Relaxed structures: amorphous SiO2/HfO2 with an oxide layer of 50% Ge and 50% Po

Each slab has the added oxide between SiO2 below and HfO2 above. Learned potentials melted, quenched and relaxed it. DFT then relaxed only its middle, for up to 12 steps.

A slab (Ge4Hf24O112Po4Si24), relaxed in r2SCAN:
168
Lattice="10.5 0 0 0 10.5 0 0 0 30" pbc="T T F"
O 3.506 0.895 5.457
O 6.03 0.002 5.584
O 0.724 1.404 5.607
O 8.492 1.073 5.685
O 3.828 8.836 5.896
Si 4.524 10.298 6.12
Si 2.151 1.126 6.34
Si 7.138 0.727 6.53
Si 9.848 1.529 6.464
O 7.426 4.479 6.513
O 1.508 7.546 6.457
O 4.62 3.964 6.569
O 1.972 4.996 6.666
O 9.909 5.659 6.747
O 9.697 3.078 6.871
Si 2.565 8.672 6.94
O 6.497 2.115 7.1
Si 0.924 6.165 7.131
O 1.912 10.171 7.061
O 2.488 2.455 7.236
Si 6.124 3.7 7.172
Si 3.104 3.962 7.236
Si 8.919 4.444 7.219
O 7.571 10.186 7.713
O 4.598 0.019 7.758
O 9.974 0.565 7.777
O 3.237 8.404 8.414
Si 8.942 10.105 8.595
O 6.092 4.233 8.715
O 3.309 4.565 8.701
O 0.801 6.593 8.7
O 8.658 4.427 8.837
O 9.435 8.549 8.83
Si 4.135 9.627 9.043
Si 7.295 4.884 9.631
O 5.468 8.845 9.63
Si 0.062 7.671 9.678
O 4.62 6.409 9.793
O 7.127 6.518 9.765
O 8.496 0.27 9.996
O 3.479 0.124 10.128
Si 3.701 5.152 10.107
Si 5.804 7.369 10.249
O 1.077 8.788 10.328
O 4.434 4.028 11.036
O 2.447 5.689 10.951
O 9.943 6.883 10.984
O 7.301 4.271 11.136
Si 9.033 0.733 11.434
O 0.096 0.43 11.486
Si 3.556 0.291 11.736
O 8.965 2.327 11.671
Si 0.936 9.576 11.749
O 5.785 7.526 11.867
O 3.695 1.818 12.223
Si 7.672 3.138 12.22
O 6.527 1.964 12.347
O 3.013 7.751 12.283
O 4.682 9.781 12.291
Si 3.945 3.408 12.448
O 2.201 10.299 12.448
Si 2.599 6.016 12.556
Si 10.281 7.076 12.577
O 8.288 10.359 12.603
Si 4.533 8.089 12.768
O 0.177 8.637 12.793
O 2.65 4.243 12.968
O 1.072 6.216 13.119
O 4.088 6.207 13.451
Po 6.604 0.338 13.601
O 5.062 3.61 13.625
O 8.06 3.685 13.686
O 9.159 6.73 13.678
O 5.133 8.419 14.275
Po 1.302 1.934 14.368
Ge 5.043 5.144 14.463
O 6.674 5.746 14.549
O 0.364 0.318 14.99
Si 7.647 4.509 15.029
O 3.133 1.744 15.115
O 7.502 0.956 15.248
Po 10.173 6.552 15.58
O 9.019 4.91 15.801
O 2.843 7.82 15.842
Ge 4.391 8.657 15.851
O 6.676 3.706 16.058
O 4.344 5.054 16.06
O 0.707 2.506 16.249
O 4.969 10.287 16.223
O 1.468 5.231 16.389
O 9.075 7.543 16.893
Hf 3.65 1.14 17.031
O 2.234 10.351 16.958
Hf 0.378 0.435 17.092
O 5.082 7.659 17.127
Hf 7.262 0.771 17.236
Hf 3.125 6.334 17.186
O 9.015 10.203 17.399
Hf 5.398 3.883 17.59
O 3.304 3.121 17.696
Hf 1.326 3.692 17.796
O 5.559 1.855 17.892
O 8.376 2.225 17.884
O 6.765 9.686 18.461
O 4.562 5.491 18.565
O 0.694 1.655 18.7
O 1.976 5.512 18.747
Hf 8.744 8.539 18.684
O 0.429 9.335 18.69
O 10.107 4.238 18.783
O 3.166 7.991 18.8
O 7.008 4.176 18.929
O 3.432 0.579 19.103
Hf 5.401 8.3 19.073
O 7.145 7.243 19.221
Ge 8.628 3.311 19.27
O 9.84 7.14 19.579
Ge 1.702 8.533 19.688
Hf 10.323 0.556 20.344
Hf 0.157 5.602 20.328
Hf 6.679 5.631 20.379
Hf 3.401 5.728 20.355
O 9.037 2.079 20.459
O 8.957 9.673 20.528
Po 4.566 1.103 20.562
O 5.068 7.005 20.631
O 1.722 7.098 20.746
O 5.122 9.701 20.73
O 8.653 4.718 20.77
O 1.831 4.386 20.895
O 5.076 4.399 20.854
O 1.641 9.863 20.852
O 3.469 0.425 22.471
O 6.972 0.426 22.473
O 10.473 0.427 22.468
O 3.46 5.676 22.464
O 6.965 5.675 22.46
O 10.475 5.675 22.464
O 3.472 3.149 22.664
O 10.474 3.149 22.666
O 6.976 3.15 22.661
O 3.467 8.4 22.665
O 6.969 8.399 22.656
O 10.468 8.401 22.659
Hf 5.222 4.265 22.946
Hf 8.725 4.264 22.948
Hf 1.722 4.267 22.952
Hf 1.718 9.517 22.952
Hf 5.219 9.517 22.956
Hf 8.72 9.517 22.951
Hf 3.465 6.927 24.049
Hf 6.967 6.93 24.044
Hf 10.468 6.931 24.049
Hf 3.473 1.68 24.055
Hf 6.974 1.682 24.055
Hf 10.474 1.678 24.055
O 1.721 0.386 24.427
O 5.222 0.387 24.428
O 8.727 0.387 24.425
O 1.719 5.637 24.426
O 5.215 5.636 24.415
O 8.718 5.639 24.416
O 1.725 2.829 24.482
O 5.226 2.829 24.475
O 8.723 2.83 24.482
O 1.714 8.08 24.479
O 5.22 8.077 24.477
O 8.715 8.079 24.476

A slab (Ge4Hf24O112Po4Si24), relaxed in r2SCAN:
168
Lattice="10.5 0 0 0 10.5 0 0 0 29" pbc="T T F"
O 3.889 1.062 5.147
O 4.682 3.587 5.062
O 5.248 6.187 5.14
O 7.399 4.626 5.175
O 4.439 8.883 5.237
O 2.062 2.992 5.499
O 0.279 1.008 5.579
Si 5.783 4.693 5.558
Si 3.622 2.554 5.786
O 9.86 3.636 5.751
O 8.658 9.953 5.835
O 9.553 6.292 5.909
Si 5.192 7.603 5.935
Si 4.602 10.347 5.944
O 6.201 0.14 6.112
Si 0.587 2.57 6.071
Si 8.778 4.847 6.075
O 6.732 8.081 6.212
O 0.325 8.695 6.346
Si 10.162 10.208 6.377
Si 7.301 9.563 6.614
Si 10.303 7.266 7
O 5.727 4.439 7.15
O 4.367 7.405 7.305
O 3.867 2.398 7.405
O 4.069 10.345 7.489
O 8.222 4.952 7.622
O 1.017 6.368 7.616
O 0.714 2.523 7.687
O 10.142 0.188 7.931
O 9.318 7.638 8.244
O 7.586 9.566 8.217
Si 6.739 4.906 8.308
Si 4.22 1.172 8.431
Si 10.347 1.604 8.698
Si 4.479 6.776 8.778
O 5.969 6.171 8.915
O 3.223 5.758 8.959
Si 1.625 6.057 9.096
O 5.71 1.347 9.177
Si 8.408 8.541 9.249
O 8.97 2.268 9.256
O 6.925 3.89 9.484
O 3.291 0.914 9.724
O 0.907 4.73 9.711
O 0.839 1.383 9.907
O 4.369 7.906 9.905
O 1.337 7.273 10.147
O 9.352 9.451 10.224
Si 8.174 3.276 10.26
O 7.577 7.589 10.297
Si 6.238 1.302 10.733
O 9.143 4.34 10.965
O 7.235 0.068 11.058
Si 0.257 4.518 11.188
Si 3.498 0.622 11.313
O 7.237 2.479 11.338
Si 0.754 1.635 11.473
Si 4.225 8.086 11.508
Si 8.814 10.261 11.517
O 4.906 1.411 11.68
O 3.785 9.612 11.695
O 6.336 5.459 11.797
Si 7.019 6.985 11.751
Si 1.411 7.166 11.806
O 9.835 0.992 11.896
O 0.768 3.177 11.904
O 2.133 1.051 12.075
O 0.704 5.721 12.133
O 3.036 7.152 12.105
O 5.699 7.9 12.165
O 0.579 8.2 12.668
O 8.187 6.964 12.816
O 8.683 9.537 12.912
Po 5.97 4.119 13.321
Hf 9.484 7.96 14.024
Po 6.737 10.291 14.155
O 7.546 4.394 14.382
O 3.03 10.352 14.359
O 8.02 1.269 14.669
O 4.713 5.018 14.657
O 5.329 1.16 14.897
Po 1.235 0.511 15.054
O 1.509 5.383 15.28
O 7.958 8.841 15.258
O 0.322 9.006 15.297
O 9.458 6.499 15.379
O 5.414 8.998 15.373
O 1.915 2.449 15.774
Hf 4.179 0.013 15.993
O 9.766 3.586 16.126
Ge 0.994 3.875 16.094
Hf 8.264 5.185 16.148
Ge 4.893 5.683 16.285
O 6.483 6.467 16.338
O 3.588 6.852 16.545
Hf 8.408 1.731 16.562
O 1.964 0.066 16.704
O 10.006 0.613 16.707
Ge 1.928 6.317 16.737
O 6.983 0.164 16.932
Hf 6.706 8.556 16.955
O 7.412 3.5 17.145
Hf 10.365 9.204 17.307
O 1.061 7.555 17.543
O 4.227 1.3 17.642
O 4.701 4.591 17.597
O 1.51 4.759 17.652
O 4.903 9.394 17.801
O 8.629 8.439 17.939
O 8.503 5.705 18.119
Hf 6.061 0.933 18.586
Hf 2.349 1.028 18.597
O 8.098 1.525 18.634
O 0.745 2.243 18.815
O 6.396 7.72 19.037
O 0.841 9.84 19.047
Po 7.982 3.622 19.284
O 3.119 2.729 19.488
Hf 4.581 4.109 19.522
Hf 8.297 7.058 19.499
O 6.053 2.684 19.58
Hf 1.304 3.944 19.605
O 2.85 7.777 19.743
Hf 4.66 8.723 19.674
O 6.56 5.18 20.05
Ge 1.237 8.353 19.957
O 3.243 10.378 20.027
O 10.041 4.826 20.112
O 2.964 5.159 20.117
O 10.171 7.606 20.057
O 6.169 10.218 20.081
O 1.248 3.804 21.71
O 4.747 3.804 21.71
O 8.242 3.806 21.713
O 1.258 9.054 21.707
O 4.759 9.054 21.711
O 8.253 9.056 21.707
O 1.25 1.083 21.9
O 4.752 1.082 21.907
O 8.251 1.086 21.904
O 1.252 6.333 21.904
O 4.754 6.333 21.907
O 8.253 6.333 21.905
Hf 3.002 5.22 22.191
Hf 6.501 5.218 22.195
Hf 10.001 5.22 22.193
Hf 3.001 10.469 22.19
Hf 6.502 10.469 22.193
Hf 10.001 10.471 22.186
Hf 1.248 2.555 23.294
Hf 4.748 2.557 23.296
Hf 8.248 2.556 23.297
Hf 1.255 7.807 23.292
Hf 4.756 7.806 23.297
Hf 8.255 7.807 23.294
O 2.996 1.411 23.716
O 6.5 1.409 23.721
O 10 1.408 23.717
O 2.997 3.854 23.668
O 6.491 3.851 23.671
O 9.993 3.851 23.667
O 3.003 6.663 23.716
O 6.505 6.659 23.722
O 10.005 6.66 23.721
O 3.006 9.105 23.668
O 6.507 9.103 23.669
O 10.004 9.102 23.659

A slab (Ge4Hf24O112Po4Si24), relaxed in r2SCAN:
168
Lattice="10.5 0 0 0 10.5 0 0 0 29" pbc="T T F"
O 6.337 0.711 5.13
O 6.951 3.549 5.06
O 4.456 2.57 5.43
O 8.089 6.135 5.385
O 9.718 8.455 5.442
Si 6.037 2.273 5.571
O 7.079 8.586 5.612
O 1.895 8.942 5.594
O 0.237 0.528 5.737
Si 7.242 4.876 6.032
Si 8.378 7.651 5.977
Si 0.393 9.435 6.036
O 2.039 2.406 6.067
O 3.613 6.975 6.121
O 4.548 9.423 6.101
Si 6.135 9.835 6.051
O 5.799 5.492 6.426
Si 3.227 8.515 6.449
Si 0.662 1.818 6.643
O 9.952 2.892 6.558
Si 3.451 2.865 6.686
O 3.433 4.455 6.968
Si 4.321 5.8 6.992
O 6.229 2.314 7.169
O 8.01 4.345 7.377
O 6.647 10.227 7.548
O 8.595 7.397 7.565
O 0.296 9.447 7.649
Si 8.977 3.139 7.84
O 2.76 8.645 8.023
O 3.767 2.085 8.103
Si 6.831 1.205 8.169
O 0.946 1.65 8.254
O 8.358 1.677 8.271
O 4.397 6.359 8.488
Si 1.286 8.733 8.71
O 0.512 7.299 8.887
Si 9.249 7.491 9.049
O 9.937 3.611 9.063
Si 0.671 2.644 9.544
O 5.492 8.593 9.451
Si 3.464 2.443 9.64
O 8.328 8.823 9.61
O 6.574 0.623 9.685
O 2.137 3.375 9.707
Si 4.95 7.067 9.841
Si 6.817 9.454 9.938
O 4.837 3.135 10.109
O 8.894 6.286 10.069
O 1.65 9.467 10.113
O 6.342 6.529 10.428
O 3.204 1.105 10.487
O 7.219 4.21 10.597
O 0.285 2.011 10.963
Si 7.645 5.762 10.973
O 3.795 6.716 10.953
Si 2.661 10.239 11.148
Si 5.816 3.664 11.269
O 4.014 9.409 11.624
O 6.739 9.578 11.563
Po 8.34 1.773 12.051
O 4.951 4.706 12.121
O 6.426 2.47 12.187
O 2.303 4.699 12.179
Si 3.611 5.662 12.232
Si 5.414 9.413 12.49
O 1.887 10.475 12.54
O 7.833 5.866 12.56
O 9.37 3.333 12.768
Po 1.048 3.163 12.996
O 5.649 8.028 13.235
O 0.672 8.064 13.405
O 5.297 0.183 13.502
O 3.631 6.515 13.637
O 7.859 1.058 13.882
Po 2.349 9.015 14.03
O 0.606 4.583 14.343
Si 6.329 0.982 14.505
O 5.6 5.123 14.637
Hf 7.816 5.668 14.556
Ge 5.173 6.963 14.594
O 0.073 2.128 14.948
O 5.721 2.388 14.94
O 9.504 6.537 14.949
Si 0 7.765 14.902
O 1.706 0.027 15.226
O 9.696 9.118 15.274
O 6.793 7.108 15.462
Ge 10.147 3.743 15.612
O 8.423 4.047 15.638
O 1.445 7.69 15.73
O 4.346 8.165 15.685
O 6.529 10.426 15.744
Ge 5.048 3.803 15.767
O 3.346 3.615 15.996
Po 10.481 0.275 16.237
Ge 5.162 9.546 16.454
O 3.929 0.148 16.873
O 0.351 4.082 17.136
O 5.922 4.303 17.157
O 1.133 1.661 17.777
O 8.858 1.929 17.819
Hf 2.273 3.778 17.758
O 0.049 6.647 17.84
Hf 1.882 7.334 17.817
O 0.946 9.476 17.799
O 6.113 9.048 17.871
O 6.331 1.768 17.953
O 2.817 5.639 17.964
O 8.73 9.073 17.993
Hf 7.516 3.597 18.199
O 8.184 5.545 18.184
Hf 2.583 0.3 18.431
Hf 7.706 0.305 18.382
Hf 7.638 7.392 18.433
O 3.448 2.398 18.649
O 3.328 8.631 18.593
Hf 10.337 2.104 19.441
Hf 10.066 5.562 19.451
Hf 10.268 9.029 19.541
Hf 5.148 1.976 19.552
O 9.115 3.722 19.618
Hf 4.96 9.009 19.637
O 1.158 3.831 19.718
O 9.173 0.348 19.76
O 3.975 0.269 19.873
O 6.42 3.551 19.888
O 1.173 7.435 19.898
O 9.007 7.355 19.893
O 6.308 7.458 19.886
O 6.447 0.175 19.964
O 1.196 0.274 20.005
O 5.247 2.046 21.623
O 10.498 2.045 21.617
O 5.247 5.545 21.624
O 10.498 5.546 21.618
O 5.248 9.044 21.623
O 10.499 9.044 21.619
O 2.525 2.04 21.819
O 7.773 2.04 21.819
O 2.525 5.54 21.817
O 7.774 5.541 21.818
O 2.527 9.04 21.815
O 7.776 9.039 21.819
Hf 1.413 0.29 22.102
Hf 6.663 0.289 22.108
Hf 1.413 3.79 22.102
Hf 6.662 3.791 22.107
Hf 1.413 7.29 22.101
Hf 6.662 7.29 22.107
Hf 3.998 2.039 23.208
Hf 9.251 2.04 23.203
Hf 3.997 5.54 23.207
Hf 9.249 5.54 23.204
Hf 3.998 9.039 23.206
Hf 9.251 9.038 23.205
O 0.045 0.294 23.575
O 2.853 0.29 23.63
O 5.294 0.292 23.58
O 8.105 0.29 23.631
O 0.045 3.791 23.574
O 2.853 3.791 23.629
O 5.294 3.792 23.581
O 8.105 3.791 23.629
O 0.046 7.293 23.576
O 2.852 7.29 23.629
O 5.293 7.293 23.581
O 8.105 7.289 23.632

A slab (Ge4Hf24O112Po4Si24), relaxed in r2SCAN:
168
Lattice="10.5 0 0 0 10.5 0 0 0 29" pbc="T T F"
O 7.549 8.555 5.078
O 10.416 8.448 5.215
O 9.002 6.321 5.26
O 5.518 10.246 5.423
O 6.22 2.295 5.61
Si 8.935 7.883 5.62
O 3.552 1.296 5.72
O 8.865 1.651 5.803
O 2.268 9.375 5.832
O 0.997 1.225 5.948
O 2.024 6.709 5.872
O 0.493 4.634 6.018
Si 5.123 1.172 6.1
O 8.237 4.099 6.069
Si 1.264 8.144 6.119
Si 6.49 9.203 6.157
Si 7.66 2.62 6.322
Si 9.44 5.14 6.288
Si 2.34 0.419 6.354
Si 1.809 5.321 6.739
Si 10.136 1.412 6.773
O 3.163 4.462 7.041
O 5.609 8.139 7.013
O 8.773 8.165 7.228
O 7.305 10.165 7.206
O 9.89 0.076 7.652
O 5.156 1.197 7.738
O 0.75 8.021 7.668
O 10.246 2.674 7.802
O 9.471 5.821 7.766
O 7.465 2.416 7.926
Si 8.641 9.618 7.93
O 2.434 0.303 7.964
O 1.423 5.681 8.291
O 5.323 3.706 8.438
Si 4.047 4.688 8.433
O 4.529 6.225 8.444
Si 0.167 6.698 8.464
Si 5.025 7.752 8.489
Si 6.013 2.256 8.635
O 3.753 8.69 8.905
Si 3.046 10.085 9.283
Si 10.478 2.39 9.419
O 8.235 9.474 9.477
O 6.179 7.855 9.607
O 1.54 2.679 9.703
O 3.345 4.504 9.852
O 4.094 0.57 10.032
O 10.273 7.019 10.008
O 10.275 0.936 10.086
O 9.354 3.295 10.14
O 6.404 2.162 10.19
O 1.828 9.744 10.271
Si 7.162 8.792 10.518
Po 7.656 4.21 10.745
Si 2.45 3.524 10.757
Si 0.56 10.39 11.026
O 8.055 7.682 11.385
Si 9.706 7.683 11.422
O 10.034 9.247 11.389
O 6.322 9.79 11.448
O 1.323 4.424 11.511
Po 4.986 1.125 11.74
O 3.437 2.688 11.715
O 9.122 5.089 11.864
O 1.046 0.515 12.433
O 6.65 3.662 12.381
Si 10.479 4.319 12.394
O 10.09 2.8 12.82
O 10.404 7.238 12.818
O 3.616 0.235 13
Si 2.131 0.402 13.612
O 0.406 4.962 13.8
O 4.778 5.801 14.026
Hf 5.971 4.074 14.244
O 7.322 5.744 14.18
Si 0.263 6.509 14.253
Po 5.985 7.482 14.37
O 1.729 1.832 14.49
O 6.235 1.961 14.48
Ge 10.48 2.325 14.464
O 2.01 9.757 14.718
O 9.309 1.115 14.904
O 1.702 6.81 14.921
O 5.609 9.709 15.043
O 4.117 3.808 15.201
O 9.549 6.673 15.322
Si 5.741 0.76 15.488
O 4.221 7.653 15.508
Hf 3.248 5.726 15.624
O 4.111 0.95 15.732
O 10.001 3.47 15.723
O 7.273 4.046 15.853
Ge 8.155 5.726 15.91
Hf 3.519 9.497 16.036
Hf 8.156 2.209 16.118
O 6.79 6.976 16.249
Hf 2.883 2.568 16.295
O 1.927 4.346 16.472
O 6.756 0.945 16.728
O 1.105 1.923 17.477
O 8.891 5.332 17.546
O 4.002 6.07 17.508
O 2.268 9.961 17.596
O 4.059 2.486 17.786
O 9.039 2.508 17.829
Hf 0.232 4.037 17.79
O 4.602 9.208 17.772
O 0.893 6.151 18.114
Hf 5.777 7.55 18.124
O 10.348 9.329 18.223
Ge 0.925 0.418 18.469
O 7.421 8.538 18.491
Ge 0.531 7.71 18.794
O 6.526 6.028 18.992
O 1.971 3.853 19.142
Po 3.103 5.617 19.405
Hf 3.527 9.513 19.48
Hf 3.462 2.316 19.614
Hf 8.259 5.492 19.578
O 2.002 8.079 19.623
Hf 8.616 9.559 19.57
Hf 8.354 2.285 19.687
O 7.428 0.576 19.756
O 2.12 0.675 19.761
O 10.038 0.733 19.789
O 9.892 4.075 19.791
O 7.278 3.854 19.946
O 4.699 7.778 19.945
O 9.691 7.514 19.968
O 4.622 0.655 20.066
O 4.428 4.125 20.053
O 3.52 2.374 21.689
O 8.773 2.377 21.68
O 3.522 5.871 21.689
O 8.773 5.87 21.679
O 3.526 9.371 21.687
O 8.776 9.369 21.679
O 0.8 2.365 21.881
O 6.047 2.37 21.884
O 0.8 5.865 21.883
O 6.049 5.868 21.885
O 0.803 9.366 21.878
O 6.05 9.368 21.88
Hf 4.938 0.618 22.173
Hf 10.19 0.615 22.163
Hf 4.935 4.12 22.174
Hf 10.187 4.116 22.166
Hf 4.938 7.619 22.172
Hf 10.19 7.615 22.164
Hf 2.271 2.365 23.273
Hf 7.525 2.369 23.267
Hf 2.272 5.865 23.273
Hf 7.526 5.867 23.268
Hf 2.273 9.365 23.271
Hf 7.526 9.367 23.265
O 3.568 0.619 23.645
O 8.82 0.621 23.633
O 3.566 4.12 23.648
O 8.819 4.121 23.64
O 3.568 7.617 23.644
O 8.82 7.617 23.635
O 1.126 0.613 23.695
O 6.381 0.618 23.694
O 1.125 4.113 23.696
O 6.378 4.118 23.697
O 1.126 7.617 23.695
O 6.38 7.62 23.695

A slab (Ge4Hf24O112Po4Si24), relaxed in r2SCAN:
168
Lattice="10.5 0 0 0 10.5 0 0 0 29" pbc="T T F"
O 5.884 4.93 5.088
O 6.747 2.186 5.174
O 7.482 9.965 5.24
O 4.007 6.961 5.372
O 6.456 7.503 5.386
O 4.28 2.982 5.537
O 2.08 8.963 5.58
O 2.395 1.121 5.656
Si 5.82 3.424 5.744
O 1.711 3.65 5.74
O 1.597 6.34 5.71
Si 5.43 6.338 5.815
Si 7.099 0.85 6.04
Si 2.645 7.499 6.062
O 8.898 7.745 6.098
Si 7.484 8.54 6.052
Si 2.865 2.581 6.177
O 9.919 5.189 6.159
Si 1.023 4.974 6.351
Si 1.762 10.338 6.411
O 0.201 0.15 6.74
O 5.765 0.5 6.94
Si 9.241 6.435 6.989
O 8.332 1.097 7.06
O 6.34 3.605 7.285
O 5.428 6.012 7.431
O 7.07 8.876 7.6
O 7.943 5.783 7.68
O 2.886 7.628 7.666
O 3.097 2.569 7.776
Si 9.657 0.679 7.87
O 2.472 10.2 7.854
O 1.308 4.886 7.953
Si 6.574 5.019 8.067
O 10.321 6.966 8.11
Si 6.027 9.979 8.191
Si 3.154 8.936 8.588
O 10.076 2.051 8.665
Si 2.341 3.838 8.714
O 4.735 9.194 8.718
O 9.518 9.73 8.745
Si 9.723 8.132 9.198
O 6.613 0.454 9.387
O 6.195 5.103 9.571
O 3.376 4.579 9.657
O 8.391 7.478 9.932
Si 0.675 1.822 10.037
O 1.318 3.316 9.957
O 2.759 8.707 10.13
O 0.314 8.103 10.34
O 2.094 0.972 10.372
Si 6.328 1.368 10.698
O 6.389 2.972 10.76
Si 6.091 4.566 11.062
Si 1.694 7.995 11.12
O 4.828 0.921 11.182
O 10.216 1.201 11.168
Si 8.269 6.769 11.403
Si 3.232 1.18 11.569
Hf 2.699 4.592 11.592
O 2.216 6.56 11.591
O 7.59 1.022 11.742
O 9.016 3.354 11.696
O 7.145 5.629 11.73
O 9.625 5.979 11.79
O 4.768 4.67 11.949
Si 9.031 1.785 12.118
O 3.055 2.649 12.148
O 8.031 8.039 12.407
Si 9.801 4.538 12.534
O 1.359 8.833 12.468
O 0.877 4.323 12.616
O 3.121 0.195 12.871
Si 2.177 9.608 13.622
O 9.355 1.578 13.672
O 3.113 5.019 13.839
Po 6.326 0.151 13.971
O 9.002 4.507 13.956
Ge 7.895 8.061 14.135
O 3.192 8.428 14.212
Po 4.455 3.461 14.349
O 6.47 2.11 14.366
Po 1.994 6.548 14.545
O 6.24 7.831 14.553
O 8.12 9.789 14.689
O 1.107 10.21 14.651
O 9.268 7.259 14.822
O 5.944 4.641 14.96
Hf 7.729 3.778 15.239
Hf 10.238 0.976 15.436
O 5.376 10.234 15.622
Hf 4.699 8.268 15.907
O 0.929 2.262 16.081
O 3.696 3.041 16.144
O 3.303 6.549 16.131
O 0.746 5.9 16.155
O 8.46 2.141 16.265
Ge 9.551 6.321 16.293
O 8.499 5.011 16.584
O 3.229 9.254 16.694
O 9.7 0.042 17.267
O 5.862 7.899 17.512
Hf 2.414 2.487 17.563
O 9.25 7.495 17.572
Po 8.081 9.307 17.668
O 6.633 3.469 17.761
Ge 7.82 2.224 17.926
O 1.482 4.214 18.035
O 1.6 0.653 18.126
Hf 2.484 6.079 18.13
O 1.284 7.703 18.075
O 7.014 0.642 18.206
Hf 2.676 9.423 18.5
O 4.387 5.553 18.561
O 3.8 2.915 18.942
O 4.192 0.12 18.994
O 9.232 2.389 18.983
O 3.497 7.713 19.248
Hf 5.39 3.945 19.334
Hf 0.053 0.585 19.396
O 9.415 5.684 19.432
Hf 5.409 7.295 19.378
O 9.121 9.275 19.429
Hf 0.051 4.106 19.517
Hf 10.348 7.458 19.462
Ge 5.717 0.45 19.672
O 6.377 9.269 19.929
O 6.343 2.11 20.022
O 1.054 2.278 19.993
O 6.462 5.707 19.999
O 1.381 5.818 19.953
O 1.129 9.374 19.988
O 0.043 0.512 21.602
O 5.294 0.51 21.605
O 0.039 4 21.613
O 5.29 3.999 21.607
O 0.041 7.498 21.602
O 5.292 7.5 21.6
O 2.567 0.503 21.793
O 7.817 0.506 21.801
O 2.564 3.999 21.807
O 7.815 4.003 21.81
O 2.563 7.496 21.791
O 7.814 7.504 21.798
Hf 1.447 2.25 22.092
Hf 6.699 2.254 22.094
Hf 1.447 5.747 22.092
Hf 6.699 5.752 22.089
Hf 1.452 9.25 22.079
Hf 6.702 9.254 22.088
Hf 4.033 0.499 23.184
Hf 9.287 0.504 23.187
Hf 4.035 3.998 23.189
Hf 9.283 4.002 23.196
Hf 4.032 7.497 23.179
Hf 9.283 7.503 23.185
O 0.075 9.254 23.547
O 0.075 2.249 23.566
O 2.884 2.245 23.618
O 5.323 2.252 23.564
O 8.136 2.252 23.623
O 0.074 5.754 23.563
O 2.885 5.753 23.615
O 5.323 5.751 23.556
O 8.134 5.758 23.617
O 2.884 9.248 23.605
O 5.323 9.251 23.551
O 8.136 9.253 23.616
